Relaxed structures from a DFT study of CCCC adsorbed on Si-terminated NiSi2(111)

They can include metastable forms and reference structures, such as a clean host or a free molecule. Learned potentials proposed many of the starting structures, and made any amorphous part.

A slab (C4Ni36Si72), relaxed in rev-vdW-DF2 with the first 54 atoms held:
112
Lattice="11.5344 0 0 -5.7672 9.9891 0 0 0 27.5" pbc="T T F"
Si 0 2.22 6
Si 3.845 2.22 6
Si 7.69 2.22 6
Si -1.922 5.55 6
Si 1.922 5.55 6
Si 5.767 5.55 6
Si -3.845 8.879 6
Si 0 8.879 6
Si 3.845 8.879 6
Ni 1.922 1.11 6.785
Ni 5.767 1.11 6.785
Ni 9.612 1.11 6.785
Ni 0 4.44 6.785
Ni 3.845 4.44 6.785
Ni 7.69 4.44 6.785
Ni -1.922 7.769 6.785
Ni 1.922 7.769 6.785
Ni 5.767 7.769 6.785
Si 0 0 7.57
Si 3.845 0 7.57
Si 7.69 0 7.57
Si -1.922 3.33 7.57
Si 1.922 3.33 7.57
Si 5.767 3.33 7.57
Si -3.845 6.659 7.57
Si 0 6.659 7.57
Si 3.845 6.659 7.57
Si 1.922 1.11 9.139
Si 5.767 1.11 9.139
Si 9.612 1.11 9.139
Si 0 4.44 9.139
Si 3.845 4.44 9.139
Si 7.69 4.44 9.139
Si -1.922 7.769 9.139
Si 1.922 7.769 9.139
Si 5.767 7.769 9.139
Ni 0 0 9.924
Ni 3.845 0 9.924
Ni 7.69 0 9.924
Ni -1.922 3.33 9.924
Ni 1.922 3.33 9.924
Ni 5.767 3.33 9.924
Ni -3.845 6.659 9.924
Ni 0 6.659 9.924
Ni 3.845 6.659 9.924
Si 0 2.22 10.709
Si 3.845 2.22 10.709
Si 7.69 2.22 10.709
Si -1.922 5.55 10.709
Si 1.922 5.55 10.709
Si 5.767 5.55 10.709
Si -3.845 8.879 10.709
Si 0 8.879 10.709
Si 3.845 8.879 10.709
Si 7.717 0.005 12.284
Si -1.896 3.34 12.284
Si 1.938 3.32 12.262
Si 5.808 3.312 12.271
Si -3.789 6.645 12.276
Si 0.035 6.646 12.285
Si 3.877 6.659 12.279
Si -1.884 9.947 12.27
Si -5.744 9.987 12.272
Ni 3.865 2.175 12.99
Ni 5.824 5.546 13.032
Ni 0.023 2.215 13.055
Ni 7.723 2.235 13.077
Ni 1.964 5.535 13.075
Ni -1.879 5.552 13.133
Ni -3.821 8.865 13.053
Ni 0.044 8.86 13.078
Ni 3.872 8.883 13.053
Si 1.952 1.099 13.836
Si 3.901 4.401 13.768
Si 5.79 7.766 13.85
Si 5.819 1.098 13.87
Si 9.625 1.116 13.877
Si 0.053 4.426 13.912
Si 7.736 4.43 13.928
Si -1.887 7.784 13.919
Si 1.967 7.752 13.894
Si 3.91 2.128 15.314
Si 0.019 2.196 15.428
Si 5.863 5.552 15.359
Si -3.854 8.849 15.425
Si 3.892 8.909 15.425
Si 7.711 2.244 15.533
Si 2.009 5.498 15.463
Si -1.837 5.573 15.536
Si 0.085 8.816 15.482
Ni 3.993 4.337 16
Ni 1.946 1.094 16.136
Ni 5.854 1.009 16.151
Ni 9.662 1.11 16.173
Ni 0.106 4.412 16.24
Ni 2.025 7.702 16.217
Ni 5.763 7.723 16.166
Ni 7.758 4.482 16.292
Ni -1.879 7.827 16.252
Si -1.836 3.308 16.944
Si 2.012 9.949 16.932
Si -5.723 9.967 16.916
Si 3.818 0.042 17.036
Si 2.04 3.263 16.978
Si 3.907 6.593 17.001
Si -3.811 6.725 16.952
Si 0.066 6.659 16.99
Si 5.932 4.088 17.619
C 4.799 1.353 17.849
C 4.274 5.013 17.923
C 3.638 3.707 18
C 4.706 2.663 18.112

A slab (C4Ni36Si72), relaxed in rev-vdW-DF2 with the first 54 atoms held:
112
Lattice="11.5344 0 0 -5.7672 9.9891 0 0 0 27.5" pbc="T T F"
Si 0 2.22 6
Si 3.845 2.22 6
Si 7.69 2.22 6
Si -1.922 5.55 6
Si 1.922 5.55 6
Si 5.767 5.55 6
Si -3.845 8.879 6
Si 0 8.879 6
Si 3.845 8.879 6
Ni 1.922 1.11 6.785
Ni 5.767 1.11 6.785
Ni 9.612 1.11 6.785
Ni 0 4.44 6.785
Ni 3.845 4.44 6.785
Ni 7.69 4.44 6.785
Ni -1.922 7.769 6.785
Ni 1.922 7.769 6.785
Ni 5.767 7.769 6.785
Si 0 0 7.57
Si 3.845 0 7.57
Si 7.69 0 7.57
Si -1.922 3.33 7.57
Si 1.922 3.33 7.57
Si 5.767 3.33 7.57
Si -3.845 6.659 7.57
Si 0 6.659 7.57
Si 3.845 6.659 7.57
Si 1.922 1.11 9.139
Si 5.767 1.11 9.139
Si 9.612 1.11 9.139
Si 0 4.44 9.139
Si 3.845 4.44 9.139
Si 7.69 4.44 9.139
Si -1.922 7.769 9.139
Si 1.922 7.769 9.139
Si 5.767 7.769 9.139
Ni 0 0 9.924
Ni 3.845 0 9.924
Ni 7.69 0 9.924
Ni -1.922 3.33 9.924
Ni 1.922 3.33 9.924
Ni 5.767 3.33 9.924
Ni -3.845 6.659 9.924
Ni 0 6.659 9.924
Ni 3.845 6.659 9.924
Si 0 2.22 10.709
Si 3.845 2.22 10.709
Si 7.69 2.22 10.709
Si -1.922 5.55 10.709
Si 1.922 5.55 10.709
Si 5.767 5.55 10.709
Si -3.845 8.879 10.709
Si 0 8.879 10.709
Si 3.845 8.879 10.709
Si -1.893 3.309 12.267
Si 1.952 3.313 12.276
Si 5.795 3.31 12.281
Si -3.814 6.642 12.276
Si 0.032 6.644 12.267
Si 3.876 6.642 12.279
Si -5.736 9.97 12.279
Si -1.891 9.975 12.281
Si 1.954 9.97 12.277
Ni -1.884 5.527 13.049
Ni 0.027 2.204 13.056
Ni 3.871 2.205 13.062
Ni 7.724 2.202 13.055
Ni 1.949 5.533 13.056
Ni 5.804 5.528 13.063
Ni -3.808 8.858 13.063
Ni 0.033 8.858 13.055
Ni 3.876 8.861 13.064
Si 1.955 1.089 13.843
Si 5.796 1.093 13.842
Si 3.879 4.422 13.843
Si 7.729 4.418 13.843
Si -1.884 7.746 13.843
Si 9.643 1.091 13.86
Si 0.036 4.419 13.854
Si 1.954 7.752 13.86
Si 5.8 7.751 13.858
Si 0.052 2.189 15.439
Si -1.86 5.514 15.423
Si 1.975 5.519 15.439
Si 3.905 2.185 15.501
Si 7.749 2.184 15.455
Si 5.83 5.527 15.465
Si -3.794 8.836 15.465
Si 0.06 8.846 15.455
Si 3.895 8.85 15.453
Ni 1.963 1.071 16.128
Ni 5.827 1.075 16.1
Ni 3.898 4.424 16.128
Ni 7.764 4.416 16.132
Ni -1.864 7.716 16.132
Ni 9.669 1.077 16.168
Ni 0.058 4.406 16.164
Ni 1.98 7.737 16.168
Ni 5.819 7.74 16.169
Si -1.876 3.304 16.88
Si 1.984 3.294 16.895
Si -3.782 6.623 16.901
Si 0.046 6.632 16.88
Si 3.893 6.623 16.891
Si -5.711 9.965 16.891
Si 1.951 9.973 16.905
Si 5.851 3.351 16.955
Si -1.899 9.906 16.956
C 3.852 0.179 18.775
C 5.616 3.234 18.775
C 4.37 1.143 19.376
C 5.04 2.303 19.376

A slab (C4Ni36Si72), relaxed in rev-vdW-DF2 with the first 54 atoms held:
112
Lattice="11.5344 0 0 -5.7672 9.9891 0 0 0 27.5" pbc="T T F"
Si 0 2.22 6
Si 3.845 2.22 6
Si 7.69 2.22 6
Si -1.922 5.55 6
Si 1.922 5.55 6
Si 5.767 5.55 6
Si -3.845 8.879 6
Si 0 8.879 6
Si 3.845 8.879 6
Ni 1.922 1.11 6.785
Ni 5.767 1.11 6.785
Ni 9.612 1.11 6.785
Ni 0 4.44 6.785
Ni 3.845 4.44 6.785
Ni 7.69 4.44 6.785
Ni -1.922 7.769 6.785
Ni 1.922 7.769 6.785
Ni 5.767 7.769 6.785
Si 0 0 7.57
Si 3.845 0 7.57
Si 7.69 0 7.57
Si -1.922 3.33 7.57
Si 1.922 3.33 7.57
Si 5.767 3.33 7.57
Si -3.845 6.659 7.57
Si 0 6.659 7.57
Si 3.845 6.659 7.57
Si 1.922 1.11 9.139
Si 5.767 1.11 9.139
Si 9.612 1.11 9.139
Si 0 4.44 9.139
Si 3.845 4.44 9.139
Si 7.69 4.44 9.139
Si -1.922 7.769 9.139
Si 1.922 7.769 9.139
Si 5.767 7.769 9.139
Ni 0 0 9.924
Ni 3.845 0 9.924
Ni 7.69 0 9.924
Ni -1.922 3.33 9.924
Ni 1.922 3.33 9.924
Ni 5.767 3.33 9.924
Ni -3.845 6.659 9.924
Ni 0 6.659 9.924
Ni 3.845 6.659 9.924
Si 0 2.22 10.709
Si 3.845 2.22 10.709
Si 7.69 2.22 10.709
Si -1.922 5.55 10.709
Si 1.922 5.55 10.709
Si 5.767 5.55 10.709
Si -3.845 8.879 10.709
Si 0 8.879 10.709
Si 3.845 8.879 10.709
Si -1.89 3.322 12.276
Si 1.947 3.31 12.273
Si 5.8 3.31 12.277
Si -3.813 6.631 12.284
Si 0.029 6.632 12.267
Si 3.877 6.641 12.276
Si -5.737 9.97 12.286
Si -1.9 9.954 12.279
Si 1.955 9.973 12.277
Ni 3.868 2.19 13.04
Ni 1.952 5.526 13.048
Ni 0.031 8.843 13.039
Ni 0.029 2.21 13.057
Ni 7.731 2.212 13.055
Ni -1.881 5.537 13.095
Ni 5.795 5.518 13.062
Ni -3.812 8.844 13.065
Ni 3.873 8.859 13.057
Si 1.942 1.077 13.837
Si 5.803 1.087 13.792
Si 3.876 4.403 13.843
Si 9.648 1.091 13.859
Si 0.039 4.419 13.891
Si 7.721 4.421 13.878
Si 1.953 7.745 13.853
Si 5.794 7.739 13.858
Si -1.885 7.757 13.902
Si 0.032 2.204 15.446
Si 3.89 2.161 15.411
Si 1.98 5.551 15.418
Si 0.066 8.824 15.428
Si 3.882 8.848 15.438
Si 7.736 2.203 15.46
Si -1.857 5.526 15.486
Si 5.807 5.498 15.472
Si -3.806 8.817 15.47
Ni 5.827 1.06 16.038
Ni 1.91 1.025 16.117
Ni 3.876 4.365 16.124
Ni 9.65 1.089 16.164
Ni 0.078 4.409 16.218
Ni 7.749 4.423 16.179
Ni 1.985 7.74 16.168
Ni 5.795 7.71 16.159
Ni -1.864 7.757 16.23
Si -1.878 3.302 16.931
Si -3.802 6.626 16.924
Si 0.065 6.638 16.918
Si 3.88 6.579 16.907
Si 5.76 9.918 16.894
Si 1.939 9.969 16.892
Si 3.923 0.018 16.992
Si 1.963 3.345 17.023
Si 5.845 3.29 16.991
C 2.383 1.768 17.885
C 3.51 1.256 18.458
C 5.528 2.832 18.749
C 4.538 2.08 18.908

A slab (C4Ni36Si72), relaxed in rev-vdW-DF2 with the first 54 atoms held:
112
Lattice="11.5344 0 0 -5.7672 9.9891 0 0 0 27.5" pbc="T T F"
Si 0 2.22 6
Si 3.845 2.22 6
Si 7.69 2.22 6
Si -1.922 5.55 6
Si 1.922 5.55 6
Si 5.767 5.55 6
Si -3.845 8.879 6
Si 0 8.879 6
Si 3.845 8.879 6
Ni 1.922 1.11 6.785
Ni 5.767 1.11 6.785
Ni 9.612 1.11 6.785
Ni 0 4.44 6.785
Ni 3.845 4.44 6.785
Ni 7.69 4.44 6.785
Ni -1.922 7.769 6.785
Ni 1.922 7.769 6.785
Ni 5.767 7.769 6.785
Si 0 0 7.57
Si 3.845 0 7.57
Si 7.69 0 7.57
Si -1.922 3.33 7.57
Si 1.922 3.33 7.57
Si 5.767 3.33 7.57
Si -3.845 6.659 7.57
Si 0 6.659 7.57
Si 3.845 6.659 7.57
Si 1.922 1.11 9.139
Si 5.767 1.11 9.139
Si 9.612 1.11 9.139
Si 0 4.44 9.139
Si 3.845 4.44 9.139
Si 7.69 4.44 9.139
Si -1.922 7.769 9.139
Si 1.922 7.769 9.139
Si 5.767 7.769 9.139
Ni 0 0 9.924
Ni 3.845 0 9.924
Ni 7.69 0 9.924
Ni -1.922 3.33 9.924
Ni 1.922 3.33 9.924
Ni 5.767 3.33 9.924
Ni -3.845 6.659 9.924
Ni 0 6.659 9.924
Ni 3.845 6.659 9.924
Si 0 2.22 10.709
Si 3.845 2.22 10.709
Si 7.69 2.22 10.709
Si -1.922 5.55 10.709
Si 1.922 5.55 10.709
Si 5.767 5.55 10.709
Si -3.845 8.879 10.709
Si 0 8.879 10.709
Si 3.845 8.879 10.709
Si 3.9 0.012 12.28
Si 1.941 3.314 12.281
Si 5.768 3.305 12.287
Si 9.614 3.295 12.276
Si -3.802 6.633 12.274
Si 0.032 6.632 12.281
Si 3.866 6.63 12.277
Si -5.732 9.985 12.269
Si 1.938 9.97 12.269
Ni -1.891 5.505 13.045
Ni -3.772 8.886 13.007
Ni 3.869 8.872 13.034
Ni 0.014 2.2 13.054
Ni 3.848 2.221 13.126
Ni 7.68 2.186 13.08
Ni 1.951 5.527 13.066
Ni 5.804 5.521 13.052
Ni 0.042 8.855 13.072
Si 5.827 7.765 13.692
Si -1.882 7.736 13.816
Si 1.929 1.09 13.895
Si 5.756 1.077 13.923
Si 9.619 1.101 13.855
Si 0.039 4.41 13.872
Si 3.873 4.447 13.932
Si 7.712 4.406 13.867
Si 1.964 7.741 13.881
Si -0.008 2.193 15.447
Si -1.855 5.453 15.421
Si 5.813 5.517 15.449
Si -3.711 8.877 15.375
Si 3.885 8.858 15.372
Si 7.653 2.152 15.471
Si 1.945 5.505 15.474
Si 0.09 8.808 15.475
Si 3.818 2.226 15.55
Ni 5.917 7.774 15.887
Ni -1.828 7.663 16.083
Ni 5.713 1.045 16.244
Ni 1.868 1.057 16.198
Ni 9.578 1.063 16.162
Ni 0.035 4.382 16.181
Ni 7.715 4.365 16.177
Ni 2.05 7.731 16.209
Ni 3.9 4.497 16.273
Si 9.636 3.278 16.902
Si -3.778 6.569 16.888
Si 0.071 6.618 16.929
Si 1.911 9.945 16.945
Si 1.946 3.3 16.976
Si 5.783 3.287 16.952
Si -1.938 9.887 17.007
Si 5.588 9.859 17.042
Si 4.082 6.862 17.08
C 5.447 8.039 17.868
C 6.798 7.676 18.21
C -2.832 9.381 18.543
C -3.802 8.595 18.667
